Relaxed structures from a DFT study of CH2C(CH)N adsorbed on Al-terminated θ-CuAl2(001)

They can include metastable forms and reference structures, such as a clean host or a free molecule. Learned potentials proposed many of the starting structures, and made any amorphous part.

A slab (Al64C3Cu24H3N), relaxed in rev-vdW-DF2 with the first 48 atoms held:
95
Lattice="12.0884 0 0 0 12.0884 0 0 0 25" pbc="T T F"
Al 3.979 0.957 6
Al 10.023 0.957 6
Al 0.957 2.065 6
Al 7.001 2.065 6
Al 5.088 3.979 6
Al 11.132 3.979 6
Al 2.065 5.088 6
Al 8.11 5.088 6
Al 3.979 7.001 6
Al 10.023 7.001 6
Al 0.957 8.11 6
Al 7.001 8.11 6
Al 5.088 10.023 6
Al 11.132 10.023 6
Al 2.065 11.132 6
Al 8.11 11.132 6
Cu 0 0 7.218
Cu 6.044 0 7.218
Cu 3.022 3.022 7.218
Cu 9.066 3.022 7.218
Cu 0 6.044 7.218
Cu 6.044 6.044 7.218
Cu 3.022 9.066 7.218
Cu 9.066 9.066 7.218
Al 2.065 0.957 8.435
Al 8.11 0.957 8.435
Al 5.088 2.065 8.435
Al 11.132 2.065 8.435
Al 0.957 3.979 8.435
Al 7.001 3.979 8.435
Al 3.979 5.088 8.435
Al 10.023 5.088 8.435
Al 2.065 7.001 8.435
Al 8.11 7.001 8.435
Al 5.088 8.11 8.435
Al 11.132 8.11 8.435
Al 0.957 10.023 8.435
Al 7.001 10.023 8.435
Al 3.979 11.132 8.435
Al 10.023 11.132 8.435
Cu 0 0 9.653
Cu 6.044 0 9.653
Cu 3.022 3.022 9.653
Cu 9.066 3.022 9.653
Cu 0 6.044 9.653
Cu 6.044 6.044 9.653
Cu 3.022 9.066 9.653
Cu 9.066 9.066 9.653
Al 3.975 0.959 10.805
Al 9.986 0.956 10.79
Al 0.955 2.07 10.797
Al 6.993 2.07 10.848
Al 11.165 3.967 10.789
Al 2.083 5.054 10.803
Al 3.975 6.952 10.791
Al 9.973 6.96 10.813
Al 6.986 8.136 10.777
Al 5.094 10.012 10.795
Al 2.054 11.125 10.803
Al 8.083 11.16 10.797
Al 5.097 3.977 10.9
Al 8.036 5.022 10.907
Al 0.948 8.09 10.866
Al 11.13 10.01 10.854
Cu 5.981 0.042 12.149
Cu 9.105 3.043 12.066
Cu 0.03 6.031 12.149
Cu 6.061 6.053 12.084
Cu 2.996 8.956 12.126
Cu 9.069 9.133 12.132
Cu 11.987 12.062 12.13
Cu 3.093 2.981 12.179
Al 1.925 0.869 13.091
Al 11.142 2.105 13.111
Al 0.967 3.937 13.13
Al 9.999 5.14 13.085
Al 2.352 6.664 13.067
Al 8.121 7.094 13.109
Al 5.137 8.127 13.096
Al 11.148 8.133 13.116
Al 0.916 9.978 13.123
Al 6.972 10.041 13.126
Al 3.86 11.002 13.067
Al 9.704 11.421 13.067
Al 7.847 1.258 13.396
Al 4.3 4.841 13.497
Al 4.488 1.459 13.568
Al 7.32 4.515 13.78
N 7.171 2.684 14.426
C 6.01 2.953 15.047
C 5.64 4.375 14.956
C 5.105 1.898 15.474
H 5.594 0.994 15.862
H 5.322 4.864 15.889
H 4.262 2.23 16.09

A slab (Al64C3Cu24H3N), relaxed in rev-vdW-DF2 with the first 48 atoms held:
95
Lattice="12.0884 0 0 0 12.0884 0 0 0 25" pbc="T T F"
Al 3.979 0.957 6
Al 10.023 0.957 6
Al 0.957 2.065 6
Al 7.001 2.065 6
Al 5.088 3.979 6
Al 11.132 3.979 6
Al 2.065 5.088 6
Al 8.11 5.088 6
Al 3.979 7.001 6
Al 10.023 7.001 6
Al 0.957 8.11 6
Al 7.001 8.11 6
Al 5.088 10.023 6
Al 11.132 10.023 6
Al 2.065 11.132 6
Al 8.11 11.132 6
Cu 0 0 7.218
Cu 6.044 0 7.218
Cu 3.022 3.022 7.218
Cu 9.066 3.022 7.218
Cu 0 6.044 7.218
Cu 6.044 6.044 7.218
Cu 3.022 9.066 7.218
Cu 9.066 9.066 7.218
Al 2.065 0.957 8.435
Al 8.11 0.957 8.435
Al 5.088 2.065 8.435
Al 11.132 2.065 8.435
Al 0.957 3.979 8.435
Al 7.001 3.979 8.435
Al 3.979 5.088 8.435
Al 10.023 5.088 8.435
Al 2.065 7.001 8.435
Al 8.11 7.001 8.435
Al 5.088 8.11 8.435
Al 11.132 8.11 8.435
Al 0.957 10.023 8.435
Al 7.001 10.023 8.435
Al 3.979 11.132 8.435
Al 10.023 11.132 8.435
Cu 0 0 9.653
Cu 6.044 0 9.653
Cu 3.022 3.022 9.653
Cu 9.066 3.022 9.653
Cu 0 6.044 9.653
Cu 6.044 6.044 9.653
Cu 3.022 9.066 9.653
Cu 9.066 9.066 9.653
Al 3.944 6.973 10.75
Al 3.977 0.933 10.785
Al 10.01 0.944 10.806
Al 7 2.089 10.787
Al 5.087 3.942 10.791
Al 2.046 5.072 10.832
Al 8.114 5.111 10.784
Al 9.995 7.019 10.802
Al 0.946 8.127 10.827
Al 6.985 8.1 10.835
Al 11.13 10.021 10.835
Al 2.088 11.119 10.796
Al 0.963 2.053 10.869
Al 11.136 3.981 10.859
Al 5.097 10.034 10.918
Al 8.085 11.117 10.853
Cu 6.025 5.984 12.049
Cu 6.063 0.031 12.062
Cu 9.078 3.091 12.135
Cu 3.016 2.963 12.15
Cu 12.027 6.05 12.157
Cu 3.082 9.099 12.189
Cu 9.008 9.086 12.152
Cu 0.044 12.084 12.151
Al 2.365 0.645 13.066
Al 8.135 1.01 13.108
Al 5.127 2.055 13.125
Al 11.148 2.081 13.12
Al 0.909 3.943 13.132
Al 6.969 3.961 13.12
Al 3.93 5.079 13.08
Al 9.719 5.394 13.072
Al 2.068 6.965 13.104
Al 11.121 8.161 13.122
Al 0.935 9.976 13.12
Al 9.975 11.203 13.111
Al 4.918 7.844 13.172
Al 7.754 7.235 13.437
Al 7.039 10.123 13.368
Al 4.332 10.947 13.597
N 6.392 8.338 14.231
C 5.807 10.499 14.947
C 6.09 9.13 15.41
H 5.89 11.3 15.697
C 6.18 8.637 16.663
H 6.482 7.605 16.841
H 5.955 9.266 17.524

A slab (Al64C3Cu24H3N), relaxed in rev-vdW-DF2 with the first 48 atoms held:
95
Lattice="12.0884 0 0 0 12.0884 0 0 0 25" pbc="T T F"
Al 3.979 0.957 6
Al 10.023 0.957 6
Al 0.957 2.065 6
Al 7.001 2.065 6
Al 5.088 3.979 6
Al 11.132 3.979 6
Al 2.065 5.088 6
Al 8.11 5.088 6
Al 3.979 7.001 6
Al 10.023 7.001 6
Al 0.957 8.11 6
Al 7.001 8.11 6
Al 5.088 10.023 6
Al 11.132 10.023 6
Al 2.065 11.132 6
Al 8.11 11.132 6
Cu 0 0 7.218
Cu 6.044 0 7.218
Cu 3.022 3.022 7.218
Cu 9.066 3.022 7.218
Cu 0 6.044 7.218
Cu 6.044 6.044 7.218
Cu 3.022 9.066 7.218
Cu 9.066 9.066 7.218
Al 2.065 0.957 8.435
Al 8.11 0.957 8.435
Al 5.088 2.065 8.435
Al 11.132 2.065 8.435
Al 0.957 3.979 8.435
Al 7.001 3.979 8.435
Al 3.979 5.088 8.435
Al 10.023 5.088 8.435
Al 2.065 7.001 8.435
Al 8.11 7.001 8.435
Al 5.088 8.11 8.435
Al 11.132 8.11 8.435
Al 0.957 10.023 8.435
Al 7.001 10.023 8.435
Al 3.979 11.132 8.435
Al 10.023 11.132 8.435
Cu 0 0 9.653
Cu 6.044 0 9.653
Cu 3.022 3.022 9.653
Cu 9.066 3.022 9.653
Cu 0 6.044 9.653
Cu 6.044 6.044 9.653
Cu 3.022 9.066 9.653
Cu 9.066 9.066 9.653
Al 3.977 0.923 10.777
Al 0.956 2.093 10.774
Al 6.998 2.073 10.802
Al 5.079 3.986 10.807
Al 11.162 4.002 10.784
Al 8.111 5.099 10.825
Al 10.022 6.986 10.827
Al 0.941 8.123 10.776
Al 6.969 8.085 10.794
Al 5.087 9.996 10.777
Al 11.119 10.033 10.818
Al 2.061 11.168 10.779
Al 10.023 0.969 10.87
Al 2.089 5.076 10.9
Al 3.957 7.015 10.87
Al 8.113 11.124 10.865
Cu 2.98 9.136 12.039
Cu 12.065 0.091 12.148
Cu 3.05 2.964 12.052
Cu 6.064 12.005 12.14
Cu 9.138 3.027 12.154
Cu 0.102 6.045 12.195
Cu 5.948 6.04 12.197
Cu 8.993 9.058 12.158
Al 8.14 0.939 13.124
Al 2.09 0.958 13.124
Al 5.144 1.986 13.079
Al 11.512 2.463 13.069
Al 7.015 3.912 13.099
Al 10.038 5.135 13.12
Al 8.121 6.929 13.109
Al 11.122 8.172 13.102
Al 6.642 9.646 13.071
Al 0.897 10.088 13.08
Al 3.94 11.149 13.114
Al 9.979 11.156 13.132
Al 1.808 7.397 13.34
Al 4.283 4.64 13.422
Al 4.602 7.855 13.526
Al 1.428 4.288 13.577
N 3.192 7.137 14.519
C 2.928 4.759 14.901
C 3.17 6.097 15.484
H 3.003 3.932 15.631
C 3.432 6.336 16.791
H 3.64 7.348 17.14
H 3.428 5.527 17.521

A slab (Al64C3Cu24H3N), relaxed in rev-vdW-DF2 with the first 48 atoms held:
95
Lattice="12.0884 0 0 0 12.0884 0 0 0 25" pbc="T T F"
Al 3.979 0.957 6
Al 10.023 0.957 6
Al 0.957 2.065 6
Al 7.001 2.065 6
Al 5.088 3.979 6
Al 11.132 3.979 6
Al 2.065 5.088 6
Al 8.11 5.088 6
Al 3.979 7.001 6
Al 10.023 7.001 6
Al 0.957 8.11 6
Al 7.001 8.11 6
Al 5.088 10.023 6
Al 11.132 10.023 6
Al 2.065 11.132 6
Al 8.11 11.132 6
Cu 0 0 7.218
Cu 6.044 0 7.218
Cu 3.022 3.022 7.218
Cu 9.066 3.022 7.218
Cu 0 6.044 7.218
Cu 6.044 6.044 7.218
Cu 3.022 9.066 7.218
Cu 9.066 9.066 7.218
Al 2.065 0.957 8.435
Al 8.11 0.957 8.435
Al 5.088 2.065 8.435
Al 11.132 2.065 8.435
Al 0.957 3.979 8.435
Al 7.001 3.979 8.435
Al 3.979 5.088 8.435
Al 10.023 5.088 8.435
Al 2.065 7.001 8.435
Al 8.11 7.001 8.435
Al 5.088 8.11 8.435
Al 11.132 8.11 8.435
Al 0.957 10.023 8.435
Al 7.001 10.023 8.435
Al 3.979 11.132 8.435
Al 10.023 11.132 8.435
Cu 0 0 9.653
Cu 6.044 0 9.653
Cu 3.022 3.022 9.653
Cu 9.066 3.022 9.653
Cu 0 6.044 9.653
Cu 6.044 6.044 9.653
Cu 3.022 9.066 9.653
Cu 9.066 9.066 9.653
Al 3.976 0.901 10.783
Al 10.035 0.97 10.819
Al 0.921 2.068 10.831
Al 6.985 2.074 10.804
Al 5.091 3.958 10.777
Al 2.091 5.095 10.776
Al 8.085 5.108 10.779
Al 4.011 7.028 10.848
Al 9.99 7.008 10.759
Al 0.974 8.12 10.816
Al 6.992 8.129 10.826
Al 11.173 10.007 10.78
Al 2.094 11.097 10.805
Al 8.129 11.15 10.752
Al 11.105 3.993 10.885
Al 5.084 10.031 10.953
Cu 0.053 0.003 12.13
Cu 2.955 2.923 12.078
Cu 6.034 6.055 12.147
Cu 9.084 9.078 12.071
Cu 6.079 12.084 12.116
Cu 9.051 3.124 12.177
Cu 11.965 6.043 12.152
Cu 3.121 9.013 12.223
Al 2.283 0.704 13.043
Al 2.014 6.812 13.036
Al 8.214 0.983 13.078
Al 11.155 2.097 13.137
Al 6.859 3.863 13.078
Al 0.913 3.953 13.106
Al 3.949 4.813 13.14
Al 9.507 5.597 13.091
Al 11.195 8.21 13.08
Al 10.097 11.146 13.086
Al 4.99 1.98 13.158
Al 1.03 10.024 13.157
Al 7.414 10.418 13.312
Al 7.572 7.576 13.53
Al 4.239 11.033 13.574
Al 4.577 7.321 13.657
N 6.792 9.076 14.408
C 5.625 9.203 15.147
C 4.811 8.097 15.381
C 5.125 10.573 15.395
H 5.902 11.325 15.618
H 3.953 8.252 16.046
H 4.339 10.602 16.163

A slab (Al64C3Cu24H3N), relaxed in rev-vdW-DF2 with the first 48 atoms held:
95
Lattice="12.0884 0 0 0 12.0884 0 0 0 25" pbc="T T F"
Al 3.979 0.957 6
Al 10.023 0.957 6
Al 0.957 2.065 6
Al 7.001 2.065 6
Al 5.088 3.979 6
Al 11.132 3.979 6
Al 2.065 5.088 6
Al 8.11 5.088 6
Al 3.979 7.001 6
Al 10.023 7.001 6
Al 0.957 8.11 6
Al 7.001 8.11 6
Al 5.088 10.023 6
Al 11.132 10.023 6
Al 2.065 11.132 6
Al 8.11 11.132 6
Cu 0 0 7.218
Cu 6.044 0 7.218
Cu 3.022 3.022 7.218
Cu 9.066 3.022 7.218
Cu 0 6.044 7.218
Cu 6.044 6.044 7.218
Cu 3.022 9.066 7.218
Cu 9.066 9.066 7.218
Al 2.065 0.957 8.435
Al 8.11 0.957 8.435
Al 5.088 2.065 8.435
Al 11.132 2.065 8.435
Al 0.957 3.979 8.435
Al 7.001 3.979 8.435
Al 3.979 5.088 8.435
Al 10.023 5.088 8.435
Al 2.065 7.001 8.435
Al 8.11 7.001 8.435
Al 5.088 8.11 8.435
Al 11.132 8.11 8.435
Al 0.957 10.023 8.435
Al 7.001 10.023 8.435
Al 3.979 11.132 8.435
Al 10.023 11.132 8.435
Cu 0 0 9.653
Cu 6.044 0 9.653
Cu 3.022 3.022 9.653
Cu 9.066 3.022 9.653
Cu 0 6.044 9.653
Cu 6.044 6.044 9.653
Cu 3.022 9.066 9.653
Cu 9.066 9.066 9.653
Al 10.007 6.977 10.744
Al 10.053 0.923 10.794
Al 3.99 0.965 10.794
Al 0.957 2.043 10.801
Al 6.991 2.089 10.836
Al 11.136 3.9 10.76
Al 2.049 5.12 10.769
Al 8.094 5.074 10.81
Al 3.963 7.033 10.754
Al 7.003 8.119 10.815
Al 5.124 10.013 10.774
Al 2.075 11.129 10.79
Al 8.165 11.122 10.787
Al 5.079 4.005 10.876
Al 11.174 9.976 10.916
Al 1.003 8.049 10.989
Cu 6.157 0.053 12.107
Cu 9.033 2.943 12.124
Cu 12.03 5.913 12.051
Cu 9.114 9.04 12.141
Cu 3.019 9.112 12.124
Cu 3.033 3.195 12.163
Cu 5.904 6.064 12.177
Cu 0.064 12.011 12.164
Al 8.406 0.677 13.054
Al 2.226 1.101 13.08
Al 5.117 2.114 13.13
Al 0.807 3.826 13.078
Al 6.962 3.974 13.144
Al 9.973 4.952 13.101
Al 3.293 5.84 13.121
Al 8.043 6.884 13.084
Al 5.177 8.254 13.095
Al 4.179 11.213 13.092
Al 11.056 1.923 13.196
Al 7.083 10.079 13.151
Al 10.672 7.557 13.314
Al 1.619 10.658 13.518
Al 10.297 10.884 13.533
Al 1.791 7.896 14.145
N 11.96 8.047 14.507
C 12.08 9.24 15.123
C 1.392 9.625 15.212
C 10.926 10.107 15.381
H 10.046 9.555 15.748
H 11.16 10.956 16.038
H 1.743 10.224 16.062
